Relaxed structures: C2/m Ni3Sn4(001) on Pnma NiSi(111)

3 cells of Ni3Sn4(001) on 2 of NiSi(111), with [1-10] along [01-1]; the film is strained by +3.7% and −0.4% in the plane and −1.0% along its normal. The learned potential PET-MAD placed the film on the substrate, for up to three pairs of terminations. DFT then relaxed up to 6 Å on each side of the interface, with the rest of the substrate held and the rest of the film rigid, and the same atoms of each slab alone.

The interface (67 Ni, 40 Si and 36 Sn atoms), relaxed in r2SCAN+rVV10:
143
Lattice="-1.8169 6.2264 0 -10.3782 -6.2264 0 0 0 40.32" pbc="T T F"
Si -7.297 -3.519 7.374
Si -3.016 2.707 7.374
Si -9.075 -0.509 7.543
Si -2.977 -0.509 7.543
Si -11.414 0.235 7.554
Si -5.316 0.235 7.554
Ni -7.481 1.145 7.566
Ni -1.384 1.145 7.566
Ni -6.854 -1.359 7.815
Ni -2.573 4.868 7.815
Si -11.106 -2.794 7.945
Si -5.008 -2.794 7.945
Ni -8.95 -2.517 8.682
Ni -4.67 3.71 8.682
Ni -9.808 1.225 9.002
Ni -3.71 1.226 9.002
Si -7.549 1.576 9.747
Si -1.451 1.576 9.747
Ni -11.955 0.023 9.915
Ni -5.857 0.023 9.915
Si -7.253 -1.756 10.061
Si -9.698 -0.771 10.097
Si -3.6 -0.771 10.097
Si -2.973 4.47 10.061
Ni -11.099 -2.508 10.313
Ni -5.002 -2.508 10.313
Si -9.395 -4.035 10.459
Si -5.114 2.192 10.459
Ni -7.161 -3.737 11.232
Ni -2.88 2.489 11.232
Ni -8.01 0.007 11.467
Ni -1.912 0.007 11.467
Si -10.043 -5.916 12.194
Si -5.763 0.31 12.194
Ni -10.151 -1.217 12.405
Ni -4.054 -1.217 12.405
Si -5.462 -2.981 12.549
Si -1.182 3.246 12.549
Si -7.903 -1.977 12.608
Si -3.622 4.249 12.608
Ni -9.312 -3.74 12.751
Ni -5.031 2.486 12.751
Si -9.42 0.959 12.962
Si -3.322 0.959 12.962
Ni -7.17 1.25 13.685
Ni -1.076 1.269 13.68
Ni -1.91 5.016 13.926
Ni -6.185 -1.247 13.979
Si -10.011 -0.918 14.664
Si -3.96 -0.916 14.714
Ni -8.31 -2.452 14.948
Ni -4.072 3.784 14.882
Si -9.743 -4.165 15.003
Si -6.104 -3.255 15.126
Si -5.474 1.992 15.069
Si -1.833 3.04 15.097
Ni -9.314 1.211 15.247
Ni -3.231 1.284 15.239
Si -1.53 -0.263 15.405
Si -7.558 -0.281 15.464
Ni -11.47 0.069 16.096
Ni -5.292 0.015 16.318
Ni -4.432 -2.481 16.444
Ni -10.507 -2.364 16.369
Si -3.954 4.28 17.172
Si -10.335 -4.386 17.448
Ni -6.558 -3.81 17.385
Si -8.387 -2.291 17.406
Ni -2.171 2.757 17.401
Si -9.748 0.377 17.574
Si -3.635 1.075 17.582
Si -6.128 1.797 17.607
Ni -7.515 -0.031 17.678
Ni -1.454 0.171 17.653
Si -6.005 -1.679 17.991
Si -1.469 4.996 18
Ni -3.88 -1.007 18.373
Ni -4.488 2.893 18.803
Ni -8.52 -4.163 18.939
Ni -10.456 -2.681 18.93
Ni -10.375 -0.394 19.79
Ni -2.12 -0.875 20.009
Ni -6.268 -0.752 20.023
Sn -8.144 1.126 19.961
Sn -0.327 1.013 20.064
Sn -4.188 0.818 20.271
Sn -2.2 3.567 20.496
Sn -4.343 -2.473 20.581
Sn -8.407 -2.216 20.593
Ni -8.488 -4.744 21.516
Ni -6.261 1.432 21.663
Ni -2.174 1.362 21.751
Sn -10.49 -0.961 22.428
Sn -2.284 -1.041 22.541
Sn -6.35 -0.978 22.554
Sn -10.453 -4.276 23.143
Sn -8.301 1.946 23.141
Ni -8.461 -2.562 23.208
Ni -4.364 -2.603 23.215
Sn -4.191 1.928 23.206
Ni -2.093 3.633 23.215
Ni -10.469 -2.158 24.857
Ni -6.404 -2.158 24.857
Ni -4.155 4.068 24.857
Sn -8.391 -0.426 24.963
Sn -4.325 -0.426 24.963
Sn -2.077 5.801 24.963
Sn -8.472 -3.779 25.6
Sn -6.223 2.447 25.6
Sn -2.158 2.447 25.6
Ni -10.389 0.048 26.529
Ni -6.324 0.048 26.529
Ni -2.259 0.048 26.529
Sn -10.49 -2.352 27.46
Sn -6.425 -2.352 27.46
Sn -4.176 3.875 27.46
Sn -8.323 0.521 28.095
Sn -4.258 0.521 28.095
Sn -0.193 0.521 28.095
Ni -8.493 -3.972 28.203
Ni -6.245 2.254 28.203
Ni -2.18 2.254 28.203
Ni -10.52 -3.518 29.813
Ni -6.455 -3.518 29.813
Ni -4.207 2.708 29.813
Sn -8.447 -1.83 29.988
Sn -4.382 -1.83 29.988
Sn -2.133 4.396 29.988
Sn -10.342 1.096 30.499
Sn -6.277 1.096 30.499
Sn -2.212 1.096 30.499
Ni -10.448 -1.33 31.542
Ni -6.383 -1.33 31.542
Ni -2.318 -1.33 31.542
Sn -10.575 -3.679 32.548
Sn -6.51 -3.679 32.548
Sn -4.262 2.547 32.548
Ni -10.394 0.917 32.931
Ni -6.329 0.917 32.931
Ni -2.264 0.917 32.931
Sn -8.385 -0.655 32.989
Sn -4.32 -0.655 32.989
Sn -2.072 5.571 32.989

The strained slab of C2/m Ni3Sn4(001) alone (27 Ni and 36 Sn atoms), relaxed in r2SCAN+rVV10:
63
Lattice="-1.8169 6.2264 0 -10.3782 -6.2264 0 0 0 26.88" pbc="T T F"
Sn -10.558 -5.408 6.967
Sn -8.31 0.818 6.966
Sn -4.245 0.818 6.967
Ni -10.366 -0.76 7.05
Ni -6.301 -0.76 7.05
Ni -2.235 -0.76 7.05
Sn -8.364 -2.405 7.45
Sn -4.299 -2.405 7.45
Sn -2.051 3.821 7.45
Ni -8.495 -4.775 8.445
Ni -6.247 1.451 8.444
Ni -2.182 1.451 8.445
Sn -10.417 -0.969 9.473
Sn -6.353 -0.969 9.473
Sn -2.287 -0.969 9.473
Sn -10.496 -4.269 9.988
Sn -8.248 1.958 9.988
Sn -4.183 1.957 9.988
Ni -8.425 -2.589 10.146
Ni -4.36 -2.589 10.146
Ni -2.112 3.637 10.146
Ni -10.457 -2.128 11.769
Ni -6.392 -2.128 11.769
Ni -4.144 4.098 11.769
Sn -8.379 -0.396 11.875
Sn -4.314 -0.396 11.875
Sn -2.066 5.831 11.875
Sn -8.46 -3.749 12.512
Sn -6.212 2.477 12.512
Sn -2.147 2.477 12.512
Ni -10.378 0.078 13.441
Ni -6.313 0.078 13.441
Ni -2.248 0.078 13.441
Sn -10.478 -2.322 14.372
Sn -6.413 -2.322 14.372
Sn -4.165 3.905 14.372
Sn -8.312 0.551 15.007
Sn -4.247 0.551 15.007
Sn -0.181 0.551 15.007
Ni -8.482 -3.942 15.116
Ni -6.234 2.284 15.116
Ni -2.169 2.284 15.116
Ni -10.509 -3.488 16.725
Ni -6.444 -3.488 16.725
Ni -4.196 2.739 16.725
Sn -8.435 -1.8 16.9
Sn -4.37 -1.8 16.9
Sn -2.122 4.426 16.9
Sn -8.514 -5.1 17.411
Sn -6.266 1.126 17.411
Sn -2.2 1.126 17.411
Ni -10.437 -1.3 18.454
Ni -6.372 -1.3 18.454
Ni -2.307 -1.3 18.454
Sn -10.564 -3.649 19.46
Sn -6.499 -3.649 19.46
Sn -4.251 2.577 19.46
Ni -10.383 0.947 19.844
Ni -6.318 0.947 19.844
Ni -2.253 0.947 19.844
Sn -8.374 -0.625 19.902
Sn -4.309 -0.625 19.902
Sn -2.061 5.601 19.902

The interface (67 Ni, 40 Si and 36 Sn atoms), relaxed in r2SCAN+rVV10:
143
Lattice="-1.8169 6.2264 0 -10.3782 -6.2264 0 0 0 40.32" pbc="T T F"
Ni -9.456 0.942 7.291
Ni -3.358 0.942 7.291
Si -7.289 1.406 7.581
Si -1.191 1.406 7.581
Si -9.49 -1.181 7.767
Si -3.392 -1.181 7.767
Si -7.159 -1.802 7.91
Ni -11.68 -0.158 7.9
Ni -5.582 -0.158 7.9
Si -2.879 4.424 7.91
Si -9.272 -4.088 8.237
Ni -11.074 -2.674 8.162
Ni -4.977 -2.674 8.162
Si -4.991 2.139 8.237
Ni -7.065 -3.776 9.098
Ni -2.784 2.45 9.098
Ni -7.956 -0.041 9.308
Ni -1.859 -0.041 9.308
Si -10.022 -5.918 10.059
Si -5.741 0.308 10.059
Ni -10.119 -1.226 10.206
Ni -4.021 -1.226 10.206
Si -5.419 -2.979 10.417
Si -7.876 -2.02 10.421
Si -1.138 3.247 10.417
Si -3.595 4.207 10.421
Ni -9.286 -3.768 10.589
Ni -5.005 2.459 10.589
Si -9.393 0.918 10.779
Si -3.295 0.918 10.779
Ni -7.161 1.245 11.533
Ni -1.063 1.245 11.533
Ni -6.186 -1.236 11.796
Ni -1.905 4.991 11.796
Si -10.043 -0.939 12.504
Si -3.946 -0.939 12.504
Ni -8.334 -2.466 12.715
Ni -4.054 3.76 12.715
Si -9.743 -4.23 12.858
Si -6.086 -3.226 12.918
Si -5.462 1.997 12.858
Si -1.805 3 12.918
Ni -9.312 1.237 13.061
Ni -3.214 1.237 13.061
Si -7.603 -0.291 13.272
Si -1.505 -0.291 13.272
Ni -11.447 0.009 14.004
Ni -5.359 0.015 14.006
Ni -10.483 -2.469 14.257
Ni -4.38 -2.46 14.263
Si -8.225 -2.162 14.998
Si -3.955 4.074 15.009
Ni -6.523 -3.692 15.183
Ni -2.264 2.527 15.198
Si -10.379 -4.458 15.4
Si -9.745 0.765 15.35
Si -3.664 0.769 15.362
Si -6.1 1.775 15.397
Ni -1.409 0.022 15.536
Ni -7.504 0.017 15.575
Si -1.53 4.702 15.747
Si -5.784 -1.519 15.774
Ni -9.638 -1.228 16.495
Ni -3.534 -1.197 16.526
Ni -8.673 -3.724 16.722
Ni -4.418 2.523 16.752
Si -6.498 -3.337 17.483
Si -2.187 2.798 17.514
Ni -10.764 -4.893 17.675
Ni -6.543 1.398 17.68
Si -8.006 -0.291 17.93
Si -1.926 -0.243 17.875
Si -10.374 0.502 17.882
Ni -5.817 -1.184 18.017
Si -4.349 0.53 17.953
Ni -1.513 5.051 17.976
Si -10.245 -2.741 18.165
Si -5.863 3.544 18.236
Ni -8.127 -2.352 18.732
Ni -3.646 3.933 18.78
Ni -9.241 -0.046 19.888
Ni -1.076 -0.003 19.994
Ni -5.13 0.127 20.117
Sn -9.418 -4.452 20.173
Sn -7.153 1.68 20.19
Sn -3.082 1.761 20.159
Sn -11.379 -1.706 20.619
Sn -3.266 -1.594 20.728
Sn -7.049 -1.549 20.759
Ni -7.335 -3.994 21.603
Ni -5.119 2.244 21.743
Ni -1.041 2.16 21.691
Sn -9.303 -0.225 22.511
Sn -1.138 -0.21 22.593
Sn -5.191 -0.114 22.676
Sn -9.33 -3.515 23.213
Sn -7.137 2.746 23.245
Sn -3.029 2.727 23.23
Ni -11.335 -1.818 23.278
Ni -7.302 -1.78 23.33
Ni -3.221 -1.806 23.302
Ni -9.32 -1.363 24.934
Ni -5.255 -1.363 24.934
Ni -3.007 4.864 24.934
Sn -11.307 0.37 25.04
Sn -7.242 0.37 25.04
Sn -3.177 0.37 25.04
Sn -7.323 -2.984 25.677
Sn -5.075 3.243 25.677
Sn -1.01 3.243 25.677
Ni -9.241 0.843 26.606
Ni -5.176 0.843 26.606
Ni -1.111 0.843 26.606
Sn -9.341 -1.556 27.537
Sn -5.276 -1.556 27.537
Sn -3.028 4.67 27.537
Sn -9.423 -4.91 28.172
Sn -7.174 1.317 28.172
Sn -3.109 1.317 28.172
Ni -7.345 -3.177 28.28
Ni -5.097 3.05 28.28
Ni -1.032 3.05 28.28
Ni -9.372 -2.722 29.89
Ni -5.307 -2.723 29.89
Ni -3.059 3.504 29.89
Sn -11.363 -1.035 30.065
Sn -7.298 -1.035 30.065
Sn -3.233 -1.035 30.065
Sn -7.376 -4.335 30.576
Sn -5.128 1.892 30.576
Sn -1.063 1.892 30.576
Ni -9.3 -0.535 31.619
Ni -5.235 -0.535 31.619
Ni -1.17 -0.535 31.619
Sn -9.427 -2.884 32.625
Sn -5.362 -2.884 32.625
Sn -3.114 3.342 32.625
Ni -9.246 1.712 33.008
Ni -5.181 1.712 33.008
Ni -1.115 1.712 33.008
Sn -11.302 0.14 33.067
Sn -7.237 0.14 33.067
Sn -3.171 0.14 33.067

The interface (67 Ni, 40 Si and 36 Sn atoms), relaxed in r2SCAN+rVV10:
143
Lattice="-1.8169 6.2264 0 -10.3782 -6.2264 0 0 0 40.32" pbc="T T F"
Ni -8.777 -2.72 7.045
Ni -4.497 3.507 7.045
Ni -9.526 1.095 7.441
Ni -3.429 1.095 7.441
Si -7.372 1.474 7.805
Si -1.274 1.474 7.805
Si -9.616 -0.974 8.105
Si -3.518 -0.974 8.105
Si -7.139 -1.815 8.159
Ni -11.773 -0.115 8.173
Ni -5.676 -0.114 8.173
Si -2.858 4.412 8.159
Ni -11.08 -2.628 8.461
Ni -4.982 -2.628 8.461
Si -9.352 -4.158 8.597
Si -5.072 2.069 8.597
Ni -7.066 -3.778 9.397
Ni -2.785 2.448 9.397
Ni -7.985 -0.042 9.526
Ni -1.888 -0.042 9.526
Si -10.041 -5.943 10.363
Si -5.761 0.284 10.363
Ni -10.118 -1.222 10.501
Ni -4.02 -1.222 10.501
Si -5.418 -2.979 10.698
Si -7.874 -2.006 10.691
Si -1.138 3.248 10.698
Si -3.593 4.221 10.691
Ni -9.283 -3.766 10.871
Ni -5.003 2.46 10.871
Si -9.387 0.916 11.061
Si -3.289 0.916 11.061
Ni -7.167 1.246 11.816
Ni -1.069 1.246 11.816
Ni -6.188 -1.239 12.085
Ni -1.907 4.987 12.085
Si -10.043 -0.939 12.79
Si -3.946 -0.939 12.79
Ni -8.334 -2.466 13.001
Ni -4.054 3.76 13.001
Si -9.743 -4.23 13.144
Si -5.462 1.997 13.144
Si -6.086 -3.226 13.204
Si -1.805 3 13.204
Ni -9.312 1.237 13.347
Ni -3.214 1.237 13.347
Si -7.607 -0.3 13.577
Si -1.513 -0.297 13.557
Ni -11.46 0.007 14.29
Ni -5.355 0.009 14.276
Ni -10.493 -2.474 14.547
Ni -4.366 -2.477 14.54
Si -8.23 -2.193 15.285
Si -3.921 4.066 15.281
Ni -6.529 -3.726 15.482
Ni -2.208 2.531 15.529
Si -9.74 0.722 15.618
Si -3.649 0.778 15.631
Si -10.351 -4.453 15.711
Si -6.095 1.754 15.696
Ni -1.406 0.031 15.815
Ni -7.495 -0.014 15.861
Si -5.791 -1.544 15.998
Si -1.518 4.695 16.121
Ni -9.639 -1.284 16.786
Ni -3.51 -1.206 16.799
Ni -4.377 2.542 16.987
Ni -8.626 -3.736 17.062
Si -6.421 -3.353 17.781
Si -2.268 2.831 17.92
Ni -0.437 1.311 17.953
Ni -6.505 1.382 17.995
Si -1.76 -0.562 18.093
Si -10.297 0.484 18.098
Si -4.296 0.556 18.132
Ni -5.76 -1.144 18.197
Si -7.971 -0.358 18.207
Ni -11.792 -1.239 18.39
Si -5.812 3.558 18.481
Si -10.017 -2.783 18.576
Ni -7.825 -2.345 19.224
Ni -1.294 2.815 20.04
Sn -9.89 -5.364 20.42
Sn -7.693 1.391 20.427
Sn -3.426 1.224 20.476
Ni -5.519 2.777 20.5
Sn -3.44 4.466 20.713
Sn -5.719 -1.647 20.806
Sn -9.598 -1.711 20.996
Ni -9.65 0.627 21.921
Ni -1.513 0.55 21.962
Ni -5.578 0.657 21.96
Sn -1.375 3.019 22.744
Sn -7.694 -3.222 22.788
Sn -5.43 3.031 22.934
Ni -5.662 -1.591 23.479
Sn -11.692 0.092 23.489
Sn -7.644 0.101 23.464
Sn -3.561 0.066 23.458
Ni -3.351 4.586 23.517
Ni -9.693 -1.634 23.557
Ni -7.659 -2.041 25.171
Ni -3.594 -2.041 25.171
Ni -1.346 4.185 25.171
Sn -9.737 -3.773 25.278
Sn -7.489 2.453 25.278
Sn -3.424 2.453 25.278
Sn -9.656 -0.42 25.915
Sn -5.591 -0.42 25.915
Sn -1.526 -0.42 25.915
Ni -7.738 -4.247 26.844
Ni -5.49 1.979 26.844
Ni -1.425 1.979 26.844
Sn -7.638 -1.848 27.775
Sn -3.573 -1.848 27.775
Sn -1.325 4.379 27.775
Sn -9.805 -4.721 28.41
Sn -7.557 1.506 28.41
Sn -3.492 1.506 28.41
Ni -9.635 -0.227 28.518
Ni -5.569 -0.227 28.518
Ni -1.505 -0.227 28.518
Ni -11.673 -0.681 30.128
Ni -7.608 -0.681 30.128
Ni -3.542 -0.681 30.128
Sn -9.681 -2.369 30.303
Sn -5.616 -2.369 30.303
Sn -3.368 3.857 30.303
Sn -9.603 0.931 30.814
Sn -5.538 0.931 30.814
Sn -1.473 0.931 30.814
Ni -7.679 -2.869 31.857
Ni -5.431 3.357 31.857
Ni -1.366 3.357 31.857
Sn -11.617 -0.52 32.863
Sn -7.552 -0.52 32.863
Sn -3.487 -0.52 32.863
Ni -9.551 1.11 33.246
Ni -5.486 1.11 33.246
Ni -1.421 1.11 33.246
Sn -9.743 -3.544 33.304
Sn -7.495 2.682 33.304
Sn -3.43 2.682 33.304
